Relaxed structures: Pcca BiGaO3(001) on R-3m Bi2GeTe4(0001)

3 cells of BiGaO3(001) on 5 of Bi2GeTe4(0001), with [1-10] along [10-10]; the film is strained by +1.9% and −4.5% in the plane and +1.1% along its normal. The learned potential PET-MAD placed the film on the substrate, for up to three pairs of terminations. DFT then relaxed up to 6 Å on each side of the interface, with the rest of the substrate held and the rest of the film rigid, and the same atoms of each slab alone.

The interface (44 Bi, 24 Ga, 10 Ge, 72 O and 40 Te atoms), relaxed in r2SCAN+rVV10:
190
Lattice="0 7.5043 0 -10.8315 -3.7521 0 0 0 60.48" pbc="T T F"
Te -8.662 -2.5 6.786
Te -10.829 1.252 6.786
Te -6.496 1.252 6.786
Te -2.163 1.252 6.786
Te -4.33 5.005 6.786
Bi -10.826 -3.751 8.528
Bi -8.66 0.001 8.528
Bi -4.327 0.001 8.528
Bi -6.493 3.754 8.528
Bi -2.161 3.754 8.528
Te -10.829 -1.249 10.636
Te -6.497 -1.249 10.636
Te -8.663 2.503 10.636
Te -4.331 2.503 10.636
Te -2.164 6.255 10.636
Ge -8.665 -2.501 12.273
Ge -6.499 1.251 12.273
Ge -2.166 1.251 12.273
Ge -4.333 5.003 12.273
Ge 0 5.003 12.273
Te -8.665 0 13.92
Te -4.333 0 13.92
Te 0 0 13.92
Te -6.499 3.752 13.92
Te -2.166 3.752 13.92
Bi -6.499 -1.251 16.013
Bi -8.665 2.501 16.013
Bi -4.333 2.501 16.013
Bi 0 2.501 16.013
Bi -2.166 6.254 16.013
Te -8.665 -2.501 17.759
Te -6.499 1.251 17.759
Te -2.166 1.251 17.759
Te -4.333 5.003 17.759
Te 0 5.003 17.759
Te -8.665 0 20.88
Te -4.333 0 20.88
Te 0 0 20.88
Te -6.499 3.752 20.88
Te -2.166 3.752 20.88
Bi -6.499 -1.251 22.626
Bi -8.665 2.501 22.626
Bi -4.333 2.501 22.626
Bi 0 2.501 22.626
Bi -2.166 6.254 22.626
Te -8.665 -2.501 24.718
Te -6.499 1.251 24.718
Te -2.166 1.251 24.718
Te -4.333 5.003 24.718
Te 0 5.003 24.718
Ge -8.665 0 26.366
Ge -4.333 0 26.366
Ge 0 0 26.366
Ge -6.499 3.752 26.366
Ge -2.166 3.752 26.366
Te -6.502 -1.271 27.992
Te -10.823 -1.232 28.025
Te -8.653 2.49 27.993
Te -4.351 2.519 28.006
Te -2.179 6.278 28.047
Bi -8.645 -2.506 30.085
Bi -6.518 1.26 30.098
Bi -4.335 5.042 30.101
Bi -0.005 5.014 30.105
Bi -2.161 1.293 30.157
Te -8.675 -0.051 31.826
Te -0.016 0.04 31.826
Te -4.319 0.035 31.852
Te -6.513 3.692 31.857
Te -2.153 3.853 31.856
O -6.104 -1.705 34.032
O -2.484 1.786 34.026
O -9.702 1.986 34.044
Bi -7.836 1.73 35.017
Bi -0.623 1.665 35.032
Bi -4.243 5.534 35.017
Ga -7.271 -1.955 35.39
Ga -3.658 1.77 35.394
Ga -0.035 5.532 35.409
O -4.762 3.208 35.64
O -8.4 -0.542 35.669
O -1.157 6.963 35.68
O -4.059 0.075 36.038
O -7.642 3.83 35.973
O -0.447 3.838 36.019
O -5.78 -1.795 36.654
O -9.371 1.958 36.664
O -2.17 1.958 36.652
O -6.592 1.35 37.141
O -10.213 -2.412 37.153
O -2.993 5.112 37.153
Bi -9.576 -0.36 37.493
Bi -2.347 -0.359 37.519
Bi -5.937 3.391 37.476
Ga -5.909 -0.258 37.72
Ga -9.52 3.489 37.729
Ga -2.296 3.499 37.708
O -7.36 -0.893 38.769
O -3.755 2.849 38.753
O -0.145 6.603 38.764
O -4.51 -0.038 38.903
O -8.115 3.72 38.894
O -0.911 3.716 38.905
Ga -7.734 -2.283 39.943
Ga -4.123 1.469 39.943
Ga -0.513 5.222 39.943
Bi -7.734 1.467 40.175
Bi -0.513 1.467 40.175
Bi -4.124 5.219 40.175
O -9.259 -1.843 40.869
O -9.821 1.033 40.873
O -2.6 1.033 40.873
O -5.648 1.909 40.869
O -6.211 4.785 40.873
O -2.038 5.661 40.869
O -4.404 -0.846 41.804
O -7.451 0.032 41.806
O -0.23 0.032 41.806
O -8.014 2.906 41.804
O -0.793 2.906 41.804
O -3.84 3.784 41.806
Bi -9.54 -0.409 42.501
Bi -2.319 -0.409 42.501
Bi -5.929 3.343 42.501
Ga -5.927 -0.407 42.734
Ga -9.537 3.345 42.734
Ga -2.316 3.345 42.734
O -9.136 -2.706 43.831
O -6.321 -1.858 43.84
O -5.526 1.046 43.831
O -9.931 1.894 43.84
O -2.71 1.894 43.84
O -1.915 4.798 43.831
Ga -7.733 -2.28 44.986
Ga -4.122 1.472 44.986
Ga -0.512 5.224 44.986
Bi -7.737 1.472 45.171
Bi -0.516 1.472 45.171
Bi -4.127 5.224 45.171
O -8.137 -0.682 45.826
O -3.74 -0.126 45.838
O -4.527 3.071 45.826
O -7.35 3.626 45.838
O -0.129 3.626 45.838
O -0.916 6.823 45.826
O -9.943 -2.557 46.838
O -6.332 1.196 46.838
O -9.15 1.754 46.825
O -1.929 1.754 46.825
O -2.722 4.948 46.838
O -5.539 5.506 46.825
Bi -9.543 -0.402 47.492
Bi -2.322 -0.402 47.492
Bi -5.932 3.351 47.492
Ga -5.929 -0.404 47.679
Ga -9.54 3.349 47.679
Ga -2.318 3.349 47.679
O -7.348 -0.807 48.825
O -4.53 0.015 48.827
O -3.738 2.945 48.825
O -8.14 3.767 48.827
O -0.919 3.767 48.827
O -0.127 6.697 48.825
Ga -7.547 -2.304 49.885
Ga -3.936 1.448 49.885
Ga -0.326 5.2 49.885
Bi -7.623 1.375 50.239
Bi -0.402 1.375 50.239
Bi -4.013 5.127 50.239
O -9.633 0.723 50.592
O -2.412 0.723 50.592
O -6.022 4.476 50.592
O -8.967 -2.127 51.07
O -5.356 1.625 51.07
O -1.746 5.377 51.07
O -7.193 -0.23 51.713
O -10.803 3.522 51.713
O -3.582 3.522 51.713
O -4.199 -1.13 52.055
O -7.809 2.622 52.055
O -0.588 2.622 52.055
Ga -5.489 0.128 52.343
Ga -9.1 3.88 52.343
Ga -1.879 3.88 52.343
Bi -9.229 -0.6 52.727
Bi -2.008 -0.6 52.727
Bi -5.618 3.152 52.727
O -8.912 -2.447 53.694
O -5.301 1.305 53.694
O -1.691 5.057 53.694

The strained slab of Pcca BiGaO3(001) alone (24 Bi, 24 Ga and 72 O atoms), relaxed in r2SCAN+rVV10:
120
Lattice="0 7.5043 0 -10.8315 -3.7521 0 0 0 33.6" pbc="T T F"
O -6.1 -1.818 6.97
O -9.71 1.934 6.969
O -2.489 1.934 6.969
Bi -7.876 1.72 7.964
Bi -0.655 1.72 7.964
Bi -4.266 5.472 7.964
Ga -7.267 -1.968 8.334
Ga -3.657 1.784 8.334
Ga -0.046 5.536 8.334
O -8.387 -0.541 8.605
O -4.776 3.211 8.605
O -1.165 6.963 8.605
O -4.054 0.08 8.952
O -7.664 3.832 8.952
O -0.443 3.831 8.951
O -5.774 -1.795 9.601
O -9.384 1.957 9.601
O -2.164 1.957 9.601
O -10.218 -2.405 10.093
O -6.608 1.347 10.093
O -2.998 5.099 10.093
Bi -9.574 -0.366 10.436
Bi -2.353 -0.366 10.435
Bi -5.963 3.386 10.436
Ga -5.911 -0.258 10.664
Ga -9.521 3.494 10.664
Ga -2.3 3.494 10.664
O -7.362 -0.901 11.709
O -3.752 2.851 11.709
O -0.141 6.603 11.709
O -4.512 -0.037 11.843
O -8.122 3.715 11.844
O -0.901 3.715 11.844
Ga -7.728 -2.287 12.888
Ga -4.118 1.465 12.888
Ga -0.507 5.217 12.888
Bi -7.729 1.462 13.119
Bi -0.507 1.462 13.119
Bi -4.118 5.214 13.119
O -9.253 -1.848 13.814
O -9.816 1.028 13.818
O -2.595 1.028 13.818
O -5.643 1.904 13.814
O -6.205 4.781 13.818
O -2.032 5.656 13.814
O -4.398 -0.85 14.748
O -8.009 2.902 14.748
O -0.788 2.902 14.748
O -7.445 0.028 14.751
O -0.224 0.028 14.751
O -3.835 3.78 14.751
Bi -9.534 -0.413 15.446
Bi -2.313 -0.413 15.446
Bi -5.924 3.339 15.446
Ga -5.921 -0.412 15.678
Ga -9.531 3.341 15.678
Ga -2.311 3.341 15.678
O -9.13 -2.711 16.776
O -6.315 -1.863 16.784
O -5.52 1.041 16.776
O -9.926 1.889 16.784
O -2.705 1.889 16.784
O -1.909 4.793 16.776
Ga -7.727 -2.284 17.93
Ga -4.116 1.468 17.93
Ga -0.506 5.22 17.93
Bi -7.732 1.467 18.115
Bi -0.511 1.467 18.115
Bi -4.121 5.219 18.115
O -8.131 -0.686 18.771
O -3.734 -0.13 18.783
O -4.521 3.066 18.771
O -7.345 3.622 18.783
O -0.124 3.622 18.783
O -0.91 6.818 18.771
O -9.937 -2.561 19.782
O -6.327 1.191 19.782
O -9.144 1.749 19.77
O -1.923 1.749 19.77
O -2.716 4.943 19.782
O -5.534 5.501 19.77
Bi -9.537 -0.406 20.436
Bi -2.316 -0.406 20.436
Bi -5.927 3.346 20.436
Ga -5.923 -0.408 20.623
Ga -9.534 3.344 20.623
Ga -2.313 3.344 20.623
O -7.343 -0.811 21.769
O -4.524 0.01 21.771
O -3.732 2.941 21.769
O -8.134 3.762 21.771
O -0.913 3.762 21.771
O -0.122 6.693 21.769
Ga -7.541 -2.308 22.829
Ga -3.931 1.444 22.829
Ga -0.32 5.196 22.829
Bi -7.618 1.37 23.183
Bi -0.397 1.37 23.183
Bi -4.007 5.122 23.183
O -9.627 0.719 23.537
O -2.406 0.719 23.537
O -6.016 4.471 23.537
O -8.961 -2.132 24.015
O -5.351 1.62 24.015
O -1.74 5.373 24.015
O -7.187 -0.235 24.657
O -10.797 3.517 24.657
O -3.576 3.517 24.657
O -4.193 -1.134 25
O -7.803 2.618 25
O -0.582 2.618 25
Ga -5.484 0.124 25.287
Ga -9.094 3.876 25.287
Ga -1.873 3.876 25.287
Bi -9.223 -0.605 25.671
Bi -2.002 -0.605 25.671
Bi -5.613 3.147 25.671
O -8.906 -2.451 26.639
O -5.295 1.301 26.639
O -1.685 5.053 26.639
